Relaxed point defects in Ti2SnO6 (P-31m)

Each is one defect in a periodic cell, named by the atoms that it adds and removes. Nearby atoms may have rearranged, and its site needn't be the most stable one. Unless it was free, the lattice is the bulk crystal's, which may come from another functional.

One interstitial F atom (FO48Sn8Ti16, charge -1), loosely relaxed in r2SCAN:
73
Lattice="-10.0247 0 0 -5.0123 8.6816 0 -2.5062 4.3408 -8.8973" pbc="T T T"
Ti -10.011 5.789 -8.805
Ti -5.001 5.804 -8.836
Ti -12.538 10.133 -8.819
Ti -7.527 10.117 -8.834
O -8.365 5.861 -7.881
O -5.905 7.186 -7.898
O -13.349 8.687 -7.861
O -8.277 8.67 -7.874
O -5.734 4.296 -7.786
O -10.819 4.356 -7.823
O -3.374 5.817 -7.821
O -10.951 7.181 -7.779
O -15.874 10.236 -7.806
O -10.874 10.158 -7.847
O -8.371 11.521 -7.823
O -13.367 11.562 -7.841
Sn -7.477 4.365 -6.677
Sn -10.007 8.694 -6.678
Sn -5.042 8.675 -6.707
Sn -2.529 4.32 -6.647
O -6.669 5.911 -5.564
O -11.788 8.634 -5.571
O -11.605 2.842 -5.543
O -6.627 2.85 -5.47
O -4.248 4.318 -5.453
O -9.202 4.351 -5.51
O -11.685 5.803 -5.489
O -9.173 7.211 -5.504
O -4.17 7.195 -5.529
O -6.74 8.697 -5.528
O -14.171 10.158 -5.527
O -9.164 10.204 -5.476
Ti -10.024 5.781 -4.534
Ti -4.993 5.791 -4.514
Ti -12.525 10.143 -4.547
Ti -7.536 10.127 -4.516
Ti -10.027 2.868 -4.431
Ti -7.495 7.237 -4.423
Ti -12.531 7.27 -4.436
Ti -5.019 2.904 -4.197
O -3.182 2.931 -3.517
O -5.966 4.472 -3.527
O -10.904 9.958 -3.548
O -8.361 2.835 -3.406
O -10.754 4.344 -3.403
O -3.383 5.835 -3.403
O -8.401 5.87 -3.407
O -10.901 7.153 -3.409
O -5.877 7.219 -3.413
O -13.324 8.668 -3.416
O -8.294 8.701 -3.398
O -15.871 10.168 -3.416
F -5.04 2.881 -2.225
Sn -12.45 4.39 -2.225
Sn -7.592 4.381 -2.224
Sn -10.029 8.602 -2.228
Sn -15.026 8.69 -2.225
O -1.652 2.837 -1.051
O -6.638 5.834 -1.055
O -11.641 5.882 -1.051
O -9.182 1.495 -1.036
O -9.283 4.349 -1.044
O -14.169 7.219 -1.037
O -9.143 7.157 -1.046
O -11.753 8.708 -1.047
O -6.714 8.668 -1.041
O -4.124 1.282 -0.925
O -6.856 2.945 -0.905
O -4.065 4.464 -0.937
Ti -5.009 2.888 -0.257
Ti -9.999 2.879 -0.016
Ti -12.555 7.249 -0.021
Ti -7.506 7.257 -0.03

One interstitial F atom (FO48Sn8Ti16, charge +1), loosely relaxed in r2SCAN:
73
Lattice="-10.0247 0 0 -5.0123 8.6816 0 -2.5062 4.3408 -8.8973" pbc="T T T"
Ti -7.57 7.24 -8.872
Ti -7.544 10.119 -8.861
Ti -15.076 11.578 -8.853
Ti -10.048 11.57 -8.858
Ti -10.072 5.777 -8.848
Ti -12.548 10.15 -8.822
O -5.838 10.047 -7.93
O -10.881 4.327 -7.788
O -5.823 4.339 -7.814
O -8.431 5.831 -7.808
O -3.458 5.915 -7.839
O -10.936 7.174 -7.818
O -5.927 7.161 -7.829
O -13.323 8.677 -7.828
O -8.333 8.672 -7.807
O -10.898 10.17 -7.796
O -13.429 11.53 -7.784
O -8.381 11.541 -7.795
Sn -2.641 4.482 -6.719
Sn -5.001 8.606 -6.663
Sn -7.567 4.351 -6.649
Sn -10.059 8.647 -6.638
O -16.331 10.949 -5.862
O -6.711 2.831 -5.481
O -9.305 4.307 -5.456
O -4.304 4.325 -5.459
O -11.698 5.851 -5.478
O -9.19 7.165 -5.45
O -6.745 8.554 -5.473
O -14.136 10.077 -5.45
O -9.164 10.17 -5.477
O -6.689 5.785 -5.448
O -4.173 7.146 -5.449
O -11.766 8.657 -5.447
O -2.011 3.245 -5.093
Ti -5.154 2.866 -4.531
Ti -12.549 7.21 -4.452
Ti -7.507 9.983 -4.499
Ti -10.058 2.863 -4.438
Ti -7.573 7.145 -4.423
Ti -10.079 5.75 -4.349
Ti -5.049 5.756 -4.339
Ti -12.611 10.062 -4.341
O -8.424 2.818 -3.369
O -5.834 4.296 -3.361
O -3.381 5.779 -3.36
O -10.914 7.174 -3.354
O -8.313 8.676 -3.389
O -10.884 10.16 -3.386
O -5.931 10.161 -3.368
O -10.799 4.364 -3.276
O -8.412 5.791 -3.349
O -5.906 7.157 -3.344
O -13.341 8.643 -3.326
F -3.459 2.821 -3.228
Sn -7.546 4.32 -2.177
Sn -10.062 8.665 -2.192
Sn -5.059 8.664 -2.185
Sn -12.522 4.421 -2.107
O -9.215 1.478 -1.017
O -4.206 1.478 -1.029
O -6.71 2.828 -1.015
O -1.7 2.866 -1.046
O -4.283 4.317 -1.049
O -9.259 4.351 -1.011
O -6.68 5.822 -1.006
O -11.644 5.893 -1.017
O -9.176 7.197 -1.005
O -4.181 7.177 -1.01
O -11.784 8.672 -0.998
O -6.764 8.677 -1.012
Ti -2.581 1.442 -0.012
Ti -10.052 2.919 -0.032

One interstitial F atom (FO48Sn8Ti16, atomic moments summing to 0.9 μB), loosely relaxed in r2SCAN:
73
Lattice="-10.0247 0 0 -5.0123 8.6816 0 -2.5062 4.3408 -8.8973" pbc="T T T"
Ti -4.982 5.761 -8.852
Ti -7.504 10.12 -8.876
Ti -10.046 5.684 -8.772
Ti -12.51 10.127 -8.82
O -8.349 5.844 -7.88
O -10.845 7.219 -7.858
O -5.89 7.194 -7.894
O -13.331 8.685 -7.87
O -8.241 8.679 -7.856
O -13.367 11.556 -7.85
O -10.82 4.326 -7.8
O -5.719 4.309 -7.79
O -13.356 5.838 -7.828
O -15.866 10.223 -7.82
O -10.856 10.162 -7.849
O -8.359 11.518 -7.839
Sn -7.474 4.355 -6.67
Sn -9.977 8.722 -6.658
Sn -5.025 8.683 -6.695
Sn -2.553 4.319 -6.639
O -6.661 5.901 -5.561
O -11.791 8.633 -5.605
O -11.653 2.871 -5.485
O -6.634 2.851 -5.478
O -9.206 4.347 -5.509
O -11.67 5.823 -5.528
O -9.162 7.217 -5.521
O -4.163 7.198 -5.541
O -6.738 8.716 -5.523
O -14.18 10.177 -5.528
O -9.142 10.229 -5.486
O -4.25 4.306 -5.446
Ti -12.518 10.111 -4.562
Ti -10.024 5.797 -4.539
Ti -4.998 5.798 -4.524
Ti -7.526 10.147 -4.492
Ti -10.003 2.884 -4.415
Ti -12.53 7.248 -4.449
Ti -7.491 7.265 -4.441
Ti -5.055 2.891 -4.208
O -10.871 9.927 -3.601
O -5.927 4.469 -3.504
O -8.352 2.841 -3.397
O -3.328 2.88 -3.385
O -10.773 4.356 -3.409
O -13.392 5.841 -3.419
O -8.407 5.893 -3.42
O -10.897 7.163 -3.421
O -5.868 7.218 -3.419
O -13.31 8.678 -3.432
O -8.283 8.695 -3.397
O -15.875 10.181 -3.403
Sn -7.604 4.428 -2.266
Sn -12.478 4.381 -2.244
Sn -10.009 8.616 -2.233
Sn -15.014 8.684 -2.247
F -5.416 2.782 -2.048
O -11.653 2.847 -1.062
O -9.291 4.364 -1.07
O -6.631 5.841 -1.07
O -11.633 5.871 -1.068
O -11.739 8.727 -1.053
O -4.071 1.316 -0.951
O -9.163 1.473 -1.038
O -4.092 4.429 -0.979
O -14.147 7.216 -1.049
O -9.135 7.167 -1.043
O -6.695 8.673 -1.04
O -6.963 3.053 -0.787
Ti -10.03 2.881 -0.077
Ti -4.974 2.879 -0.128
Ti -12.522 7.192 -0.044
Ti -7.488 7.237 -0.032
